Relaxed structures from a DFT study of the reaction SiH4(g) + H* → SiH3* + H2(g) (exchange with a surface group; the molecule's Si atom gives one of its own H atoms to the leaving group, and takes the surface's) at a surface Si atom on H-covered Si(001)-2×1, with one Ge atom just under the site

They can include metastable forms and reference structures, such as a clean host or a free molecule. Learned potentials proposed many of the starting structures, and made any amorphous part.

A slab (GeH48Si111), relaxed in r2SCAN+rVV10 with the first 64 atoms held:
160
Lattice="15.3748 0 0 0 15.3748 0 0 0 30" pbc="T T F"
H 1.922 0.789 6
H 5.766 0.789 6
H 9.609 0.789 6
H 13.453 0.789 6
H 1.922 3.055 6
H 5.766 3.055 6
H 9.609 3.055 6
H 13.453 3.055 6
H 1.922 4.633 6
H 5.766 4.633 6
H 9.609 4.633 6
H 13.453 4.633 6
H 1.922 6.899 6
H 5.766 6.899 6
H 9.609 6.899 6
H 13.453 6.899 6
H 1.922 8.476 6
H 5.766 8.476 6
H 9.609 8.476 6
H 13.453 8.476 6
H 1.922 10.742 6
H 5.766 10.742 6
H 9.609 10.742 6
H 13.453 10.742 6
H 1.922 12.32 6
H 5.766 12.32 6
H 9.609 12.32 6
H 13.453 12.32 6
H 1.922 14.586 6
H 5.766 14.586 6
H 9.609 14.586 6
H 13.453 14.586 6
Si 1.922 1.922 6.968
Si 5.766 1.922 6.968
Si 9.609 1.922 6.968
Si 13.453 1.922 6.968
Si 1.922 5.766 6.968
Si 5.766 5.766 6.968
Si 9.609 5.766 6.968
Si 13.453 5.766 6.968
Si 1.922 9.609 6.968
Si 5.766 9.609 6.968
Si 9.609 9.609 6.968
Si 13.453 9.609 6.968
Si 1.922 13.453 6.968
Si 5.766 13.453 6.968
Si 9.609 13.453 6.968
Si 13.453 13.453 6.968
Si 0 1.922 8.327
Si 3.844 1.922 8.327
Si 7.687 1.922 8.327
Si 11.531 1.922 8.327
Si 0 5.766 8.327
Si 3.844 5.766 8.327
Si 7.687 5.766 8.327
Si 11.531 5.766 8.327
Si 0 9.609 8.327
Si 3.844 9.609 8.327
Si 7.687 9.609 8.327
Si 11.531 9.609 8.327
Si 0 13.453 8.327
Si 3.844 13.453 8.327
Si 7.687 13.453 8.327
Si 11.531 13.453 8.327
Si 3.878 0 9.685
Si 7.655 0 9.685
Si 11.564 0 9.684
Si 15.343 0 9.683
Si 3.874 3.843 9.683
Si 7.654 3.844 9.685
Si 11.563 3.843 9.684
Si 15.34 3.844 9.684
Si 3.874 7.688 9.683
Si 7.654 7.687 9.685
Si 11.564 7.688 9.684
Si 15.341 7.688 9.684
Si 3.878 11.531 9.685
Si 7.655 11.531 9.685
Si 11.564 11.531 9.683
Si 15.343 11.531 9.683
Si 1.923 0 10.958
Si 9.61 0.001 10.958
Si 1.92 3.843 10.957
Si 9.61 3.843 10.96
Si 1.92 7.688 10.957
Si 9.61 7.687 10.96
Si 1.923 11.531 10.958
Si 9.61 11.53 10.958
Si 5.767 0.001 11.128
Si 13.454 -0.001 11.124
Si 5.762 3.841 11.124
Si 13.452 3.844 11.126
Si 5.762 7.69 11.124
Si 13.452 7.687 11.126
Si 5.767 11.53 11.127
Si 13.454 11.532 11.124
Si 1.922 1.922 12.274
Si 9.611 1.922 12.277
Si 1.913 5.765 12.272
Si 9.621 5.766 12.272
Si 1.922 9.609 12.274
Si 9.611 9.609 12.276
Si 1.923 13.453 12.274
Si 9.611 13.453 12.273
Si 5.767 1.923 12.531
Si 13.455 1.92 12.525
Si 5.736 5.765 12.515
Si 13.451 5.766 12.529
Si 5.767 9.608 12.531
Si 13.455 9.611 12.525
Si 5.766 13.453 12.528
Si 13.455 13.453 12.526
Si 0.109 1.921 13.766
Si 3.734 1.922 13.769
Si 7.8 1.915 13.772
Si 11.427 1.919 13.767
Si 0.105 5.765 13.769
Si 3.72 5.765 13.767
Ge 7.778 5.766 13.796
Si 11.423 5.766 13.772
Si 0.109 9.61 13.766
Si 3.734 9.609 13.769
Si 7.8 9.616 13.772
Si 11.427 9.612 13.767
Si 0.11 13.453 13.767
Si 3.735 13.453 13.768
Si 7.799 13.453 13.766
Si 11.424 13.453 13.765
Si 0.718 0 14.987
Si 3.126 0 14.988
Si 0.713 3.843 14.987
Si 3.121 3.843 14.988
Si 8.422 3.81 15.016
Si 10.827 3.838 14.992
Si 0.713 7.688 14.987
Si 3.121 7.688 14.988
Si 8.421 7.721 15.016
Si 10.826 7.693 14.993
Si 0.718 11.531 14.987
Si 3.126 11.531 14.988
Si 8.409 11.537 14.987
Si 10.817 11.533 14.987
Si 8.409 15.369 14.987
Si 10.817 15.373 14.987
H 0.181 -0.001 16.38
H 3.661 0 16.382
H 0.176 3.841 16.38
H 3.658 3.847 16.381
H 7.894 3.803 16.413
H 11.375 3.839 16.381
H 0.177 7.689 16.38
H 3.658 7.684 16.381
H 7.893 7.727 16.412
H 11.375 7.693 16.381
H 0.181 11.531 16.38
H 3.662 11.531 16.381
H 7.873 11.536 16.381
H 11.353 11.534 16.38
H 7.873 15.369 16.381
H 11.353 15.372 16.38

A slab (GeH52Si112), relaxed in r2SCAN+rVV10 with the first 64 atoms held:
165
Lattice="15.3748 0 0 0 15.3748 0 0 0 30" pbc="T T F"
H 1.922 0.789 6
H 5.766 0.789 6
H 9.609 0.789 6
H 13.453 0.789 6
H 1.922 3.055 6
H 5.766 3.055 6
H 9.609 3.055 6
H 13.453 3.055 6
H 1.922 4.633 6
H 5.766 4.633 6
H 9.609 4.633 6
H 13.453 4.633 6
H 1.922 6.899 6
H 5.766 6.899 6
H 9.609 6.899 6
H 13.453 6.899 6
H 1.922 8.476 6
H 5.766 8.476 6
H 9.609 8.476 6
H 13.453 8.476 6
H 1.922 10.742 6
H 5.766 10.742 6
H 9.609 10.742 6
H 13.453 10.742 6
H 1.922 12.32 6
H 5.766 12.32 6
H 9.609 12.32 6
H 13.453 12.32 6
H 1.922 14.586 6
H 5.766 14.586 6
H 9.609 14.586 6
H 13.453 14.586 6
Si 1.922 1.922 6.968
Si 5.766 1.922 6.968
Si 9.609 1.922 6.968
Si 13.453 1.922 6.968
Si 1.922 5.766 6.968
Si 5.766 5.766 6.968
Si 9.609 5.766 6.968
Si 13.453 5.766 6.968
Si 1.922 9.609 6.968
Si 5.766 9.609 6.968
Si 9.609 9.609 6.968
Si 13.453 9.609 6.968
Si 1.922 13.453 6.968
Si 5.766 13.453 6.968
Si 9.609 13.453 6.968
Si 13.453 13.453 6.968
Si 0 1.922 8.327
Si 3.844 1.922 8.327
Si 7.687 1.922 8.327
Si 11.531 1.922 8.327
Si 0 5.766 8.327
Si 3.844 5.766 8.327
Si 7.687 5.766 8.327
Si 11.531 5.766 8.327
Si 0 9.609 8.327
Si 3.844 9.609 8.327
Si 7.687 9.609 8.327
Si 11.531 9.609 8.327
Si 0 13.453 8.327
Si 3.844 13.453 8.327
Si 7.687 13.453 8.327
Si 11.531 13.453 8.327
Si 3.878 0 9.685
Si 7.655 0 9.685
Si 11.564 0.001 9.682
Si 15.344 0 9.682
Si 3.875 3.843 9.683
Si 7.654 3.844 9.685
Si 11.563 3.843 9.683
Si 15.341 3.843 9.683
Si 3.875 7.689 9.684
Si 7.653 7.687 9.687
Si 11.563 7.688 9.683
Si 15.342 7.688 9.683
Si 3.878 11.53 9.686
Si 7.655 11.53 9.686
Si 11.564 11.531 9.683
Si 15.344 11.531 9.683
Si 1.923 0.001 10.957
Si 9.61 0.001 10.958
Si 1.92 3.843 10.957
Si 9.61 3.843 10.959
Si 1.921 7.689 10.958
Si 9.609 7.688 10.96
Si 1.923 11.53 10.96
Si 9.61 11.529 10.96
Si 5.767 0 11.129
Si 13.454 0.002 11.12
Si 5.762 3.841 11.125
Si 13.452 3.844 11.125
Si 5.762 7.693 11.129
Si 13.452 7.686 11.123
Si 5.767 11.528 11.131
Si 13.454 11.532 11.121
Si 1.923 1.922 12.274
Si 9.611 1.922 12.277
Si 1.912 5.765 12.271
Si 9.622 5.765 12.27
Si 1.925 9.609 12.278
Si 9.609 9.608 12.28
Si 1.922 13.454 12.273
Si 9.611 13.453 12.272
Si 5.767 1.922 12.532
Si 13.455 1.92 12.523
Si 5.736 5.766 12.516
Si 13.451 5.764 12.527
Si 5.767 9.61 12.542
Si 13.455 9.609 12.519
Si 5.766 13.451 12.531
Si 13.454 13.456 12.519
Si 0.109 1.921 13.765
Si 3.734 1.922 13.77
Si 7.8 1.915 13.773
Si 11.428 1.92 13.766
Si 0.103 5.764 13.767
Si 3.719 5.765 13.765
Ge 7.779 5.765 13.795
Si 11.424 5.764 13.769
Si 0.105 9.607 13.762
Si 3.733 9.609 13.781
Si 7.801 9.616 13.784
Si 11.431 9.609 13.763
Si 0.106 13.456 13.761
Si 3.733 13.454 13.769
Si 7.801 13.454 13.768
Si 11.428 13.457 13.76
Si 0.716 0 14.985
Si 3.124 0 14.989
Si 0.712 3.843 14.987
Si 3.12 3.843 14.988
Si 8.423 3.81 15.017
Si 10.828 3.838 14.991
Si 0.708 7.687 14.986
Si 3.115 7.684 14.99
Si 8.428 7.716 15.019
Si 10.832 7.692 14.99
Si 0.702 11.533 14.979
Si 3.106 11.536 14.985
Si 8.428 11.541 14.985
Si 10.832 11.534 14.979
Si 8.41 15.369 14.989
Si 10.819 15.373 14.986
H 5.764 9.758 16.344
H 3.658 0 16.383
H 0.174 3.841 16.38
H 3.656 3.848 16.381
H 7.896 3.805 16.413
H 11.377 3.839 16.38
H 0.169 7.688 16.378
H 3.644 7.665 16.385
H 7.908 7.708 16.417
H 11.382 7.692 16.378
H 0.167 11.533 16.373
H 11.368 11.536 16.372
H 3.61 11.555 16.389
H 7.922 11.557 16.39
H 0.177 15.373 16.378
H 7.876 15.369 16.383
H 11.357 15.371 16.379
Si 5.744 10.061 17.797
H 5.765 11.528 18.001
H 4.513 9.494 18.397
H 6.937 9.455 18.436

A slab (GeH52Si112), relaxed in r2SCAN+rVV10 with the first 64 atoms held:
165
Lattice="15.3748 0 0 0 15.3748 0 0 0 30" pbc="T T F"
H 1.922 0.789 6
H 5.766 0.789 6
H 9.609 0.789 6
H 13.453 0.789 6
H 1.922 3.055 6
H 5.766 3.055 6
H 9.609 3.055 6
H 13.453 3.055 6
H 1.922 4.633 6
H 5.766 4.633 6
H 9.609 4.633 6
H 13.453 4.633 6
H 1.922 6.899 6
H 5.766 6.899 6
H 9.609 6.899 6
H 13.453 6.899 6
H 1.922 8.476 6
H 5.766 8.476 6
H 9.609 8.476 6
H 13.453 8.476 6
H 1.922 10.742 6
H 5.766 10.742 6
H 9.609 10.742 6
H 13.453 10.742 6
H 1.922 12.32 6
H 5.766 12.32 6
H 9.609 12.32 6
H 13.453 12.32 6
H 1.922 14.586 6
H 5.766 14.586 6
H 9.609 14.586 6
H 13.453 14.586 6
Si 1.922 1.922 6.968
Si 5.766 1.922 6.968
Si 9.609 1.922 6.968
Si 13.453 1.922 6.968
Si 1.922 5.766 6.968
Si 5.766 5.766 6.968
Si 9.609 5.766 6.968
Si 13.453 5.766 6.968
Si 1.922 9.609 6.968
Si 5.766 9.609 6.968
Si 9.609 9.609 6.968
Si 13.453 9.609 6.968
Si 1.922 13.453 6.968
Si 5.766 13.453 6.968
Si 9.609 13.453 6.968
Si 13.453 13.453 6.968
Si 0 1.922 8.327
Si 3.844 1.922 8.327
Si 7.687 1.922 8.327
Si 11.531 1.922 8.327
Si 0 5.766 8.327
Si 3.844 5.766 8.327
Si 7.687 5.766 8.327
Si 11.531 5.766 8.327
Si 0 9.609 8.327
Si 3.844 9.609 8.327
Si 7.687 9.609 8.327
Si 11.531 9.609 8.327
Si 0 13.453 8.327
Si 3.844 13.453 8.327
Si 7.687 13.453 8.327
Si 11.531 13.453 8.327
Si 3.877 0 9.684
Si 7.655 0.001 9.684
Si 11.565 0.001 9.683
Si 15.343 0 9.683
Si 3.874 3.842 9.682
Si 7.654 3.844 9.685
Si 11.564 3.843 9.683
Si 15.341 3.844 9.684
Si 3.874 7.689 9.683
Si 7.655 7.687 9.686
Si 11.563 7.689 9.685
Si 15.34 7.688 9.684
Si 3.878 11.53 9.685
Si 7.656 11.53 9.685
Si 11.564 11.53 9.684
Si 15.343 11.531 9.684
Si 1.923 0 10.958
Si 9.611 0.002 10.956
Si 1.92 3.843 10.958
Si 9.611 3.842 10.957
Si 1.92 7.688 10.958
Si 9.61 7.69 10.962
Si 1.922 11.531 10.958
Si 9.61 11.528 10.96
Si 5.766 0.001 11.126
Si 13.455 0 11.123
Si 5.762 3.84 11.123
Si 13.452 3.844 11.126
Si 5.762 7.691 11.125
Si 13.451 7.688 11.128
Si 5.767 11.529 11.128
Si 13.454 11.531 11.125
Si 1.923 1.922 12.274
Si 9.611 1.922 12.276
Si 1.912 5.766 12.272
Si 9.623 5.764 12.267
Si 1.922 9.609 12.274
Si 9.61 9.609 12.285
Si 1.923 13.453 12.274
Si 9.612 13.454 12.268
Si 5.767 1.923 12.531
Si 13.455 1.92 12.525
Si 5.735 5.765 12.513
Si 13.451 5.765 12.529
Si 5.768 9.609 12.535
Si 13.452 9.611 12.529
Si 5.766 13.453 12.526
Si 13.455 13.453 12.525
Si 0.109 1.921 13.766
Si 3.734 1.922 13.769
Si 7.8 1.915 13.771
Si 11.427 1.919 13.767
Si 0.105 5.765 13.769
Si 3.72 5.765 13.767
Ge 7.778 5.762 13.788
Si 11.422 5.764 13.768
Si 0.109 9.61 13.767
Si 3.733 9.609 13.77
Si 7.798 9.617 13.783
Si 11.426 9.612 13.777
Si 0.11 13.453 13.767
Si 3.735 13.453 13.768
Si 7.799 13.455 13.759
Si 11.424 13.454 13.761
Si 0.718 0 14.986
Si 3.126 0 14.987
Si 0.713 3.843 14.988
Si 3.121 3.843 14.988
Si 8.422 3.811 15.015
Si 10.826 3.838 14.991
Si 0.713 7.688 14.988
Si 3.121 7.688 14.988
Si 8.42 7.711 15.013
Si 10.826 7.687 14.997
Si 0.717 11.531 14.987
Si 3.126 11.532 14.988
Si 8.407 11.546 14.99
Si 10.817 11.539 14.99
Si 8.408 15.368 14.985
Si 10.816 15.373 14.985
H 0.181 -0.001 16.38
H 3.661 0.001 16.381
H 0.176 3.841 16.381
H 3.658 3.847 16.381
H 7.892 3.808 16.41
H 11.375 3.84 16.38
H 0.176 7.688 16.381
H 3.658 7.684 16.381
H 7.876 7.688 16.403
H 11.378 7.672 16.383
H 0.181 11.531 16.381
H 3.661 11.532 16.382
H 7.861 11.571 16.378
H 11.361 11.555 16.38
H 7.872 15.366 16.379
H 11.353 15.37 16.378
H 9.678 9.663 17.483
H 7.47 9.56 18.466
Si 8.911 9.313 18.703
H 9.128 7.883 19.022
H 9.379 10.154 19.831

A slab (GeH52Si112), relaxed in r2SCAN+rVV10 with the first 64 atoms held:
165
Lattice="15.3748 0 0 0 15.3748 0 0 0 30" pbc="T T F"
H 1.922 0.789 6
H 5.766 0.789 6
H 9.609 0.789 6
H 13.453 0.789 6
H 1.922 3.055 6
H 5.766 3.055 6
H 9.609 3.055 6
H 13.453 3.055 6
H 1.922 4.633 6
H 5.766 4.633 6
H 9.609 4.633 6
H 13.453 4.633 6
H 1.922 6.899 6
H 5.766 6.899 6
H 9.609 6.899 6
H 13.453 6.899 6
H 1.922 8.476 6
H 5.766 8.476 6
H 9.609 8.476 6
H 13.453 8.476 6
H 1.922 10.742 6
H 5.766 10.742 6
H 9.609 10.742 6
H 13.453 10.742 6
H 1.922 12.32 6
H 5.766 12.32 6
H 9.609 12.32 6
H 13.453 12.32 6
H 1.922 14.586 6
H 5.766 14.586 6
H 9.609 14.586 6
H 13.453 14.586 6
Si 1.922 1.922 6.968
Si 5.766 1.922 6.968
Si 9.609 1.922 6.968
Si 13.453 1.922 6.968
Si 1.922 5.766 6.968
Si 5.766 5.766 6.968
Si 9.609 5.766 6.968
Si 13.453 5.766 6.968
Si 1.922 9.609 6.968
Si 5.766 9.609 6.968
Si 9.609 9.609 6.968
Si 13.453 9.609 6.968
Si 1.922 13.453 6.968
Si 5.766 13.453 6.968
Si 9.609 13.453 6.968
Si 13.453 13.453 6.968
Si 0 1.922 8.327
Si 3.844 1.922 8.327
Si 7.687 1.922 8.327
Si 11.531 1.922 8.327
Si 0 5.766 8.327
Si 3.844 5.766 8.327
Si 7.687 5.766 8.327
Si 11.531 5.766 8.327
Si 0 9.609 8.327
Si 3.844 9.609 8.327
Si 7.687 9.609 8.327
Si 11.531 9.609 8.327
Si 0 13.453 8.327
Si 3.844 13.453 8.327
Si 7.687 13.453 8.327
Si 11.531 13.453 8.327
Si 3.877 0 9.684
Si 7.655 0 9.684
Si 11.566 0 9.683
Si 15.343 0 9.684
Si 3.874 3.843 9.683
Si 7.654 3.844 9.685
Si 11.563 3.843 9.684
Si 15.34 3.844 9.684
Si 3.874 7.688 9.683
Si 7.655 7.687 9.686
Si 11.564 7.688 9.684
Si 15.34 7.688 9.684
Si 3.878 11.531 9.684
Si 7.656 11.531 9.684
Si 11.565 11.531 9.683
Si 15.343 11.531 9.683
Si 1.923 0 10.959
Si 9.612 0 10.957
Si 1.92 3.843 10.958
Si 9.61 3.845 10.96
Si 1.92 7.688 10.958
Si 9.61 7.687 10.96
Si 1.923 11.531 10.958
Si 9.612 11.531 10.957
Si 5.766 0 11.126
Si 13.455 0 11.124
Si 5.762 3.842 11.124
Si 13.452 3.844 11.127
Si 5.762 7.69 11.124
Si 13.452 7.687 11.127
Si 5.767 11.53 11.126
Si 13.455 11.532 11.124
Si 1.923 1.922 12.275
Si 9.613 1.921 12.274
Si 1.912 5.765 12.273
Si 9.619 5.766 12.275
Si 1.923 9.609 12.274
Si 9.613 9.61 12.274
Si 1.923 13.453 12.274
Si 9.611 13.453 12.273
Si 5.766 1.922 12.529
Si 13.455 1.921 12.526
Si 5.735 5.766 12.516
Si 13.45 5.765 12.531
Si 5.766 9.609 12.53
Si 13.455 9.611 12.525
Si 5.766 13.453 12.527
Si 13.455 13.453 12.526
Si 0.109 1.921 13.767
Si 3.735 1.922 13.769
Si 7.8 1.912 13.765
Si 11.426 1.92 13.767
Si 0.105 5.765 13.77
Si 3.72 5.765 13.767
Ge 7.775 5.766 13.801
Si 11.422 5.765 13.775
Si 0.11 9.61 13.767
Si 3.735 9.609 13.769
Si 7.8 9.618 13.766
Si 11.427 9.612 13.767
Si 0.11 13.453 13.767
Si 3.735 13.453 13.768
Si 7.799 13.453 13.766
Si 11.424 13.453 13.765
Si 0.718 0 14.987
Si 3.126 0 14.988
Si 10.816 -0.001 14.987
Si 0.714 3.843 14.989
Si 3.122 3.843 14.989
Si 8.419 3.805 15.012
Si 10.823 3.837 14.994
Si 0.714 7.688 14.989
Si 3.122 7.688 14.988
Si 8.421 7.726 15.014
Si 10.825 7.694 14.994
Si 0.718 11.531 14.987
Si 3.126 11.531 14.987
Si 8.408 11.536 14.986
Si 10.816 11.533 14.986
Si 8.407 15.37 14.986
H 0.182 -0.001 16.38
H 3.662 0.001 16.381
H 7.87 -0.001 16.379
H 0.177 3.84 16.382
H 3.66 3.848 16.382
H 7.883 3.779 16.403
H 11.37 3.836 16.384
H 0.177 7.689 16.382
H 3.659 7.684 16.382
H 7.89 7.749 16.407
H 11.372 7.696 16.384
H 0.182 11.531 16.381
H 3.661 11.532 16.381
H 7.871 11.533 16.379
H 11.352 11.534 16.379
H 11.351 15.373 16.38
H 8.637 5.657 18.354
H 6.488 6.761 18.494
H 6.634 4.363 18.77
Si 7.316 5.653 19.026
H 7.503 5.831 20.485

A slab (GeH50Si112), relaxed in r2SCAN+rVV10 with the first 64 atoms held:
163
Lattice="15.3748 0 0 0 15.3748 0 0 0 30" pbc="T T F"
H 1.922 0.789 6
H 5.766 0.789 6
H 9.609 0.789 6
H 13.453 0.789 6
H 1.922 3.055 6
H 5.766 3.055 6
H 9.609 3.055 6
H 13.453 3.055 6
H 1.922 4.633 6
H 5.766 4.633 6
H 9.609 4.633 6
H 13.453 4.633 6
H 1.922 6.899 6
H 5.766 6.899 6
H 9.609 6.899 6
H 13.453 6.899 6
H 1.922 8.476 6
H 5.766 8.476 6
H 9.609 8.476 6
H 13.453 8.476 6
H 1.922 10.742 6
H 5.766 10.742 6
H 9.609 10.742 6
H 13.453 10.742 6
H 1.922 12.32 6
H 5.766 12.32 6
H 9.609 12.32 6
H 13.453 12.32 6
H 1.922 14.586 6
H 5.766 14.586 6
H 9.609 14.586 6
H 13.453 14.586 6
Si 1.922 1.922 6.968
Si 5.766 1.922 6.968
Si 9.609 1.922 6.968
Si 13.453 1.922 6.968
Si 1.922 5.766 6.968
Si 5.766 5.766 6.968
Si 9.609 5.766 6.968
Si 13.453 5.766 6.968
Si 1.922 9.609 6.968
Si 5.766 9.609 6.968
Si 9.609 9.609 6.968
Si 13.453 9.609 6.968
Si 1.922 13.453 6.968
Si 5.766 13.453 6.968
Si 9.609 13.453 6.968
Si 13.453 13.453 6.968
Si 0 1.922 8.327
Si 3.844 1.922 8.327
Si 7.687 1.922 8.327
Si 11.531 1.922 8.327
Si 0 5.766 8.327
Si 3.844 5.766 8.327
Si 7.687 5.766 8.327
Si 11.531 5.766 8.327
Si 0 9.609 8.327
Si 3.844 9.609 8.327
Si 7.687 9.609 8.327
Si 11.531 9.609 8.327
Si 0 13.453 8.327
Si 3.844 13.453 8.327
Si 7.687 13.453 8.327
Si 11.531 13.453 8.327
Si 3.877 0 9.684
Si 7.655 0 9.685
Si 11.565 0 9.684
Si 15.343 0 9.684
Si 3.874 3.843 9.683
Si 7.654 3.844 9.685
Si 11.564 3.843 9.683
Si 15.341 3.843 9.684
Si 3.874 7.688 9.683
Si 7.654 7.687 9.686
Si 11.563 7.688 9.684
Si 15.34 7.688 9.684
Si 3.878 11.531 9.685
Si 7.655 11.531 9.684
Si 11.566 11.532 9.682
Si 15.344 11.531 9.684
Si 1.923 0 10.958
Si 9.611 0.001 10.959
Si 1.92 3.843 10.958
Si 9.61 3.843 10.958
Si 1.92 7.688 10.958
Si 9.61 7.688 10.96
Si 1.924 11.531 10.959
Si 9.612 11.532 10.955
Si 5.766 0.001 11.127
Si 13.454 -0.001 11.125
Si 5.762 3.842 11.125
Si 13.452 3.843 11.126
Si 5.762 7.69 11.124
Si 13.451 7.687 11.126
Si 5.767 11.529 11.128
Si 13.455 11.533 11.123
Si 1.922 1.922 12.274
Si 9.612 1.922 12.276
Si 1.912 5.765 12.273
Si 9.621 5.764 12.271
Si 1.924 9.609 12.275
Si 9.614 9.612 12.272
Si 1.923 13.453 12.274
Si 9.611 13.453 12.273
Si 5.766 1.923 12.531
Si 13.454 1.92 12.526
Si 5.734 5.767 12.517
Si 13.45 5.764 12.528
Si 5.767 9.607 12.533
Si 13.454 9.612 12.524
Si 5.766 13.453 12.528
Si 13.454 13.453 12.527
Si 0.109 1.921 13.767
Si 3.734 1.922 13.769
Si 7.8 1.915 13.77
Si 11.426 1.919 13.768
Si 0.103 5.764 13.768
Si 3.719 5.766 13.769
Ge 7.778 5.765 13.795
Si 11.422 5.762 13.771
Si 0.108 9.611 13.765
Si 3.734 9.608 13.773
Si 7.805 9.615 13.765
Si 11.426 9.614 13.765
Si 0.11 13.453 13.767
Si 3.735 13.453 13.768
Si 7.798 13.453 13.765
Si 11.423 13.452 13.767
Si 0.718 0 14.987
Si 3.126 0 14.988
Si 0.713 3.843 14.988
Si 3.121 3.843 14.989
Si 8.42 3.809 15.018
Si 10.825 3.837 14.995
Si 0.708 7.688 14.985
Si 3.115 7.688 14.99
Si 8.419 7.723 15.025
Si 10.824 7.693 14.985
Si 0.718 11.531 14.987
Si 3.126 11.531 14.989
Si 8.406 11.536 14.986
Si 10.814 11.533 14.989
Si 8.408 15.369 14.987
Si 10.816 15.373 14.987
H 0.182 -0.001 16.381
H 3.661 0 16.382
H 0.176 3.841 16.381
H 3.658 3.848 16.382
H 7.89 3.794 16.413
H 11.374 3.839 16.383
H 0.172 7.689 16.378
H 3.64 7.682 16.387
H 11.37 7.694 16.375
H 0.181 11.53 16.381
H 3.66 11.532 16.383
H 7.866 11.536 16.378
H 11.349 11.531 16.383
H 7.872 15.369 16.38
H 11.352 15.372 16.381
Si 7.631 7.771 17.222
H 6.155 7.952 17.238
H 7.966 6.5 17.916
H 8.257 8.897 17.963
